Relaxed point defects in ZnPt5Ga2 (Cmmm)

Each is one defect in a periodic cell, named by the atoms that it adds and removes. Nearby atoms may have rearranged, and its site needn't be the most stable one. Unless it was free, the lattice is the bulk crystal's, which may come from another functional.

One Pt vacancy (Ga16Pt39Zn8), relaxed in r2SCAN:
63
Lattice="7.4464 0 7.9007 -7.4464 -7.9887 0 -14.8928 -15.9775 -15.8015" pbc="T T T"
Pt -16.983 -19.974 -13.825
Pt -13.21 -15.977 -13.835
Zn -14.893 -15.977 -11.851
Zn -11.17 -11.983 -11.851
Pt -16.751 -17.973 -11.846
Pt -11.17 -15.977 -11.823
Ga -14.883 -21.772 -9.869
Ga -14.903 -18.172 -9.869
Ga -11.17 -17.777 -9.878
Pt -13.296 -15.977 -9.868
Ga -11.17 -14.178 -9.878
Pt -9.537 -11.981 -9.877
Zn -11.17 -19.946 -7.901
Pt -13.047 -17.967 -7.901
Pt -11.17 -15.977 -7.901
Pt -9.293 -13.988 -7.901
Zn -11.17 -12.009 -7.901
Pt -7.446 -11.983 -7.901
Pt -12.802 -19.974 -5.924
Ga -11.17 -17.777 -5.924
Pt -9.044 -15.977 -5.933
Ga -11.17 -14.178 -5.924
Ga -7.437 -13.783 -5.932
Pt -9.537 -11.981 -5.924
Ga -7.456 -10.183 -5.932
Pt -5.849 -7.989 -5.933
Pt -11.17 -15.977 -3.978
Pt -5.589 -13.982 -3.956
Pt -7.446 -11.983 -3.95
Pt -9.304 -9.985 -3.956
Zn -7.446 -7.989 -3.95
Zn -3.723 -3.994 -3.95
Pt -9.304 -13.982 -3.945
Pt -5.589 -9.985 -3.945
Pt -9.129 -15.977 -1.967
Ga -7.456 -13.783 -1.968
Pt -5.356 -11.981 -1.977
Ga -7.437 -10.183 -1.968
Pt -5.764 -7.989 -1.967
Pt -2.09 -3.997 -1.977
Ga -3.723 -9.695 -1.907
Ga -3.723 -6.283 -1.907
Pt -5.6 -13.988 0
Pt -5.462 -9.971 0
Pt -1.984 -9.971 0
Zn -7.377 -7.989 0
Zn -0.07 -7.989 0
Pt -5.462 -6.006 0
Pt -1.984 -6.006 0
Pt 0 -3.994 0
Pt -1.846 -1.99 0
Ga -3.723 -9.695 1.907
Ga -3.723 -6.283 1.907
Pt -5.356 -11.981 1.977
Pt -1.683 -7.989 1.967
Ga -0.01 -5.794 1.968
Ga 0.01 -2.195 1.968
Pt -1.858 -5.993 3.945
Pt 1.858 -1.996 3.945
Pt 1.858 -5.993 3.956
Pt 0 -3.994 3.95
Pt -1.597 -7.989 5.933
Pt 2.09 -3.997 5.924

One Zn vacancy (Ga16Pt40Zn7), relaxed in r2SCAN:
63
Lattice="7.4464 0 7.9007 -7.4464 -7.9887 0 -14.8928 -15.9775 -15.8015" pbc="T T T"
Pt -13.312 -15.977 -13.904
Pt -16.985 -20.004 -13.82
Pt -16.745 -17.97 -11.895
Zn -14.893 -15.977 -11.893
Zn -11.17 -11.983 -11.851
Pt -16.745 -21.974 -11.807
Ga -14.893 -18.182 -9.886
Ga -11.173 -17.766 -9.88
Pt -13.281 -15.977 -9.901
Ga -11.173 -14.189 -9.88
Pt -9.539 -11.951 -9.882
Ga -14.893 -21.853 -9.79
Pt -13.058 -17.963 -7.901
Pt -9.348 -17.989 -7.901
Pt -11.18 -15.977 -7.901
Pt -9.348 -13.966 -7.901
Zn -11.17 -11.983 -7.901
Pt -7.446 -12.015 -7.901
Pt -9.281 -9.974 -7.901
Zn -7.446 -7.989 -7.901
Pt -9.027 -15.977 -6.003
Ga -7.446 -13.864 -6.012
Pt -12.801 -19.939 -5.919
Ga -11.173 -17.766 -5.921
Ga -11.173 -14.189 -5.921
Pt -9.539 -11.951 -5.919
Ga -7.446 -10.193 -5.915
Pt -5.835 -7.989 -5.9
Pt -9.299 -13.985 -3.995
Pt -5.594 -13.985 -3.995
Pt -7.446 -11.983 -3.95
Pt -3.723 -7.989 -3.95
Zn -3.723 -3.994 -3.95
Pt -9.299 -9.981 -3.906
Pt -5.594 -9.981 -3.906
Zn -7.446 -7.989 -3.908
Pt -9.058 -15.977 -2.001
Ga -7.446 -13.773 -1.986
Pt -5.354 -12.015 -1.981
Ga -3.72 -9.777 -1.98
Ga -3.72 -6.201 -1.98
Pt -2.092 -4.027 -1.981
Ga -7.446 -10.102 -1.889
Pt -5.865 -7.989 -1.897
Pt -5.612 -13.992 0
Pt -5.545 -10 0
Pt -3.713 -7.989 0
Pt -5.545 -5.978 0
Pt -1.834 -6.003 0
Zn -3.723 -3.994 0
Pt 0 -3.963 0
Ga 0 -2.114 1.889
Pt -5.354 -12.015 1.981
Ga -3.72 -9.777 1.98
Pt -1.611 -7.989 2.001
Ga -3.72 -6.201 1.98
Ga 0 -5.784 1.986
Pt 1.852 -1.992 3.906
Pt 1.852 -5.996 3.995
Pt 0 -3.994 3.95
Pt 3.723 0 3.95
Pt 2.092 -3.962 5.919
Pt -1.581 -7.989 6.003

One Ga vacancy (Ga15Pt40Zn8), relaxed in r2SCAN:
63
Lattice="7.4464 0 7.9007 -7.4464 -7.9887 0 -14.8928 -15.9775 -15.8015" pbc="T T T"
Pt -16.707 -17.956 -15.766
Pt -20.471 -23.95 -13.826
Pt -16.866 -19.966 -13.826
Pt -16.781 -21.973 -11.862
Pt -16.707 -17.956 -11.887
Pt -13.079 -17.956 -11.887
Pt -12.967 -13.968 -11.861
Pt -14.893 -20 -11.725
Pt -11.152 -16.022 -11.674
Ga -14.893 -18.178 -9.862
Ga -11.17 -17.822 -9.876
Pt -13.399 -15.972 -9.903
Ga -11.17 -14.144 -9.876
Pt -9.616 -11.956 -9.881
Ga -14.893 -21.791 -9.845
Pt -11.187 -16.022 -8.077
Pt -14.893 -20.05 -7.969
Pt -13.085 -17.98 -7.877
Pt -13.005 -13.985 -7.889
Pt -9.372 -13.968 -7.891
Pt -9.254 -9.991 -7.877
Zn -11.165 -19.94 -7.822
Zn -7.446 -15.787 -7.675
Pt -12.908 -19.996 -5.926
Ga -11.188 -17.805 -5.926
Pt -9.315 -15.962 -5.926
Ga -11.145 -14.128 -5.926
Pt -9.431 -12.008 -5.926
Ga -7.446 -10.263 -5.926
Pt -5.657 -7.978 -5.926
Zn -7.446 -15.787 -4.176
Zn -11.165 -19.94 -4.029
Pt -9.372 -13.968 -3.96
Pt -9.254 -9.991 -3.974
Pt -5.639 -9.991 -3.974
Pt -5.558 -5.996 -3.962
Pt -7.446 -12.062 -3.882
Pt -3.74 -8.034 -3.774
Pt -8.94 -15.972 -2.002
Ga -7.446 -13.802 -2.006
Pt -5.276 -11.956 -1.97
Ga -7.446 -10.189 -1.989
Ga -3.723 -9.833 -1.975
Ga -3.723 -6.156 -1.975
Pt -2.17 -3.967 -1.97
Pt -5.952 -7.983 -1.948
Pt -3.706 -8.034 -0.177
Pt -7.446 -12.012 -0.126
Pt -5.632 -9.968 0.036
Pt -5.521 -5.979 0.01
Pt -1.888 -5.996 0.011
Zn -3.727 -11.952 0.079
Zn 0 -7.977 0.107
Pt -5.473 -11.978 1.975
Ga -3.705 -9.816 1.975
Pt -1.789 -7.978 1.975
Ga -3.748 -6.139 1.975
Ga 0 -5.789 1.975
Ga 0 -2.136 1.975
Zn 0 -7.977 3.843
Zn -3.727 -11.952 3.872
Pt 2.17 -3.967 5.92
Pt -1.494 -7.983 5.953
